Relaxed structures: KPb2PCl2

Hydrostatic pressure was applied to KPb2PCl2. The atoms and the lattice relaxed at each pressure.

KPb2PCl2 (P-6m2), at 2 GPa, relaxed in PBEsol (VASP):
{"group": "P-6m2", "cell": {"a": 4.026, "c": 11.424}, "sites": [["Cl", "2i", "2/3", "1/3", 0.3326], ["K", "1d", "1/3", "2/3", 0.5], ["P", "1a", 0, 0, 0], ["Pb", "2h", "1/3", "2/3", 0.1478]]}

KPb2PCl2 (P-6m2), at 4 GPa, relaxed in PBEsol (VASP):
{"group": "P-6m2", "cell": {"a": 3.958, "c": 11.329}, "sites": [["Cl", "2i", "2/3", "1/3", 0.3339], ["K", "1d", "1/3", "2/3", 0.5], ["P", "1a", 0, 0, 0], ["Pb", "2h", "1/3", "2/3", 0.1491]]}

KPb2PCl2 (P-6m2), at 6 GPa, relaxed in PBEsol (VASP):
{"group": "P-6m2", "cell": {"a": 3.898, "c": 11.264}, "sites": [["Cl", "2i", "2/3", "1/3", 0.3349], ["K", "1d", "1/3", "2/3", 0.5], ["P", "1a", 0, 0, 0], ["Pb", "2h", "1/3", "2/3", 0.15]]}

KPb2PCl2 (P-6m2), at 8 GPa, relaxed in PBEsol (VASP):
{"group": "P-6m2", "cell": {"a": 3.842, "c": 11.223}, "sites": [["Cl", "2i", "2/3", "1/3", 0.3357], ["K", "1d", "1/3", "2/3", 0.5], ["P", "1a", 0, 0, 0], ["Pb", "2h", "1/3", "2/3", 0.1507]]}
